Relaxed structures: R-3 CrCl3(0001) on C2/m NiPS3(001)

2 cells of CrCl3(0001) on 1 of NiPS3(001), with [2-1-10] along [100]; the film is strained by −2.5% and −2.6% in the plane and +2.8% along its normal. The learned potential PET-MAD placed the film on the substrate, for up to three pairs of terminations. DFT then relaxed up to 6 Å on each side of the interface, with the rest of the substrate held and the rest of the film rigid, and the same atoms of each slab alone.

The interface (48 Cl, 16 Cr, 16 Ni, 16 P and 48 S atoms), relaxed in r2SCAN+rVV10:
144
Lattice="5.8008 0 0 0 10.0412 0 0 0 60.48" pbc="T T F"
S 2.509 0.794 7.401
S 5.338 2.51 7.393
S 2.509 4.227 7.401
S 5.409 5.814 7.401
S 2.437 7.531 7.393
S 5.409 9.248 7.401
P 1.52 2.51 7.843
P 4.42 7.531 7.843
Ni 4.413 0.839 8.923
Ni 4.413 4.181 8.923
Ni 1.512 5.86 8.923
Ni 1.512 9.202 8.923
P 1.505 2.51 10.002
P 4.405 7.531 10.002
S 0.516 0.794 10.445
S 0.516 4.227 10.445
S 3.416 5.814 10.445
S 3.416 9.248 10.445
S 3.488 2.51 10.453
S 0.587 7.531 10.453
S 4.422 0.794 13.73
S 1.45 2.51 13.722
S 4.422 4.227 13.73
S 1.521 5.814 13.73
S 4.35 7.531 13.722
S 1.521 9.248 13.73
P 3.433 2.51 14.173
P 0.532 7.531 14.173
Ni 0.525 0.839 15.252
Ni 0.525 4.181 15.252
Ni 3.425 5.86 15.252
Ni 3.425 9.202 15.252
P 3.418 2.51 16.332
P 0.517 7.531 16.332
S 2.429 0.794 16.774
S 5.401 2.51 16.782
S 2.429 4.227 16.774
S 5.329 5.814 16.774
S 2.5 7.531 16.782
S 5.329 9.248 16.774
S 0.534 0.794 20.06
S 3.363 2.51 20.052
S 0.534 4.227 20.06
S 3.434 5.814 20.06
S 0.462 7.531 20.052
S 3.434 9.248 20.06
P 5.345 2.51 20.502
P 2.445 7.531 20.502
Ni 2.438 0.839 21.582
Ni 2.438 4.181 21.582
Ni 5.338 5.86 21.582
Ni 5.338 9.202 21.582
P 5.331 2.51 22.661
P 2.43 7.531 22.661
S 4.342 0.794 23.104
S 1.513 2.51 23.112
S 4.342 4.227 23.104
S 1.441 5.814 23.104
S 4.413 7.531 23.112
S 1.441 9.248 23.104
S 2.448 0.788 26.388
S 5.269 2.51 26.381
S 2.447 4.23 26.388
S 5.348 5.809 26.388
S 2.369 7.53 26.382
S 5.348 9.251 26.388
P 1.456 2.509 26.829
P 4.356 7.53 26.829
Ni 4.35 0.839 27.914
Ni 4.348 4.181 27.914
Ni 1.449 5.86 27.914
Ni 1.448 9.201 27.914
P 1.445 2.51 28.992
P 4.346 7.53 28.993
S 0.451 0.79 29.441
S 3.429 2.509 29.444
S 0.451 4.229 29.437
S 3.352 5.811 29.441
S 0.529 7.53 29.444
S 3.351 9.25 29.437
Cl 2.402 0.738 32.669
Cl 5.168 2.487 32.67
Cl 2.268 4.003 32.667
Cl 5.303 5.759 32.669
Cl 2.267 7.508 32.67
Cl 5.169 9.024 32.668
Cr 3.279 2.409 34.033
Cr 0.378 4.082 34.031
Cr 0.378 7.429 34.034
Cr 3.279 9.102 34.03
Cl 4.155 0.733 35.394
Cl 1.388 2.487 35.394
Cl 4.292 4.006 35.394
Cl 1.256 5.753 35.394
Cl 4.288 7.508 35.394
Cl 1.392 9.027 35.394
Cl 2.254 0.828 38.525
Cl 5.16 2.312 38.525
Cl 2.421 4.085 38.525
Cl 5.155 5.849 38.525
Cl 2.26 7.333 38.525
Cl 5.322 9.106 38.525
Cr 0.378 0.735 39.896
Cr 3.278 2.409 39.892
Cr 3.278 5.756 39.896
Cr 0.378 7.429 39.892
Cl 4.297 0.831 41.263
Cl 1.402 2.315 41.263
Cl 4.136 4.079 41.263
Cl 1.397 5.852 41.263
Cl 4.303 7.336 41.263
Cl 1.235 9.1 41.263
Cl 2.26 0.639 44.421
Cl 5.322 2.412 44.421
Cl 2.254 4.175 44.421
Cl 5.16 5.659 44.421
Cl 2.421 7.432 44.421
Cl 5.155 9.196 44.421
Cr 0.378 0.735 45.788
Cr 0.378 4.082 45.793
Cr 3.278 5.756 45.788
Cr 3.278 9.103 45.793
Cl 4.303 0.642 47.159
Cl 1.235 2.405 47.159
Cl 4.297 4.178 47.159
Cl 1.402 5.662 47.159
Cl 4.136 7.426 47.159
Cl 1.397 9.199 47.159
Cl 2.421 0.738 50.317
Cl 5.155 2.502 50.317
Cl 2.26 3.986 50.317
Cl 5.322 5.759 50.317
Cl 2.254 7.522 50.317
Cl 5.16 9.006 50.317
Cr 3.278 2.409 51.689
Cr 0.378 4.082 51.684
Cr 0.378 7.429 51.689
Cr 3.278 9.103 51.684
Cl 4.136 0.732 53.055
Cl 1.397 2.505 53.055
Cl 4.303 3.989 53.055
Cl 1.235 5.753 53.055
Cl 4.297 7.525 53.055
Cl 1.402 9.009 53.055

The strained slab of R-3 CrCl3(0001) alone (48 Cl and 16 Cr atoms), relaxed in r2SCAN+rVV10:
64
Lattice="5.8008 0 0 0 10.0412 0 0 0 33.6" pbc="T T F"
Cl 2.402 0.737 6.597
Cl 5.163 2.488 6.596
Cl 2.265 4.003 6.596
Cl 5.303 5.758 6.596
Cl 2.263 7.508 6.596
Cl 5.166 9.023 6.596
Cr 3.277 2.409 7.961
Cr 0.377 4.082 7.958
Cr 0.377 7.43 7.961
Cr 3.277 9.103 7.958
Cl 4.153 0.734 9.322
Cl 1.387 2.488 9.323
Cl 4.292 4.005 9.323
Cl 1.253 5.754 9.322
Cl 4.288 7.509 9.323
Cl 1.391 9.026 9.323
Cl 2.253 0.828 12.483
Cl 5.159 2.312 12.483
Cl 2.42 4.085 12.483
Cl 5.154 5.848 12.483
Cl 2.259 7.332 12.483
Cl 5.321 9.105 12.483
Cr 3.278 2.408 13.85
Cr 0.377 7.429 13.85
Cr 0.377 0.735 13.854
Cr 3.278 5.755 13.854
Cl 4.296 0.831 15.221
Cl 1.401 2.315 15.221
Cl 4.135 4.079 15.221
Cl 1.396 5.851 15.221
Cl 4.302 7.335 15.221
Cl 1.235 9.099 15.221
Cl 2.259 0.638 18.379
Cl 5.321 2.411 18.379
Cl 2.253 4.175 18.379
Cl 5.159 5.659 18.379
Cl 2.42 7.432 18.379
Cl 5.154 9.195 18.379
Cr 0.377 0.735 19.745
Cr 3.278 5.755 19.745
Cr 0.377 4.082 19.75
Cr 3.278 9.102 19.75
Cl 4.302 0.641 21.117
Cl 1.235 2.405 21.117
Cl 4.296 4.178 21.117
Cl 1.401 5.662 21.117
Cl 4.135 7.426 21.117
Cl 1.396 9.198 21.117
Cl 2.42 0.738 24.275
Cl 5.154 2.501 24.275
Cl 2.259 3.985 24.275
Cl 5.321 5.758 24.275
Cl 2.253 7.522 24.275
Cl 5.159 9.006 24.275
Cr 3.278 2.408 25.646
Cr 0.377 4.082 25.642
Cr 0.377 7.429 25.646
Cr 3.278 9.102 25.642
Cl 4.135 0.731 27.013
Cl 1.396 2.504 27.013
Cl 4.302 3.988 27.013
Cl 1.235 5.752 27.013
Cl 4.296 7.525 27.013
Cl 1.401 9.009 27.013
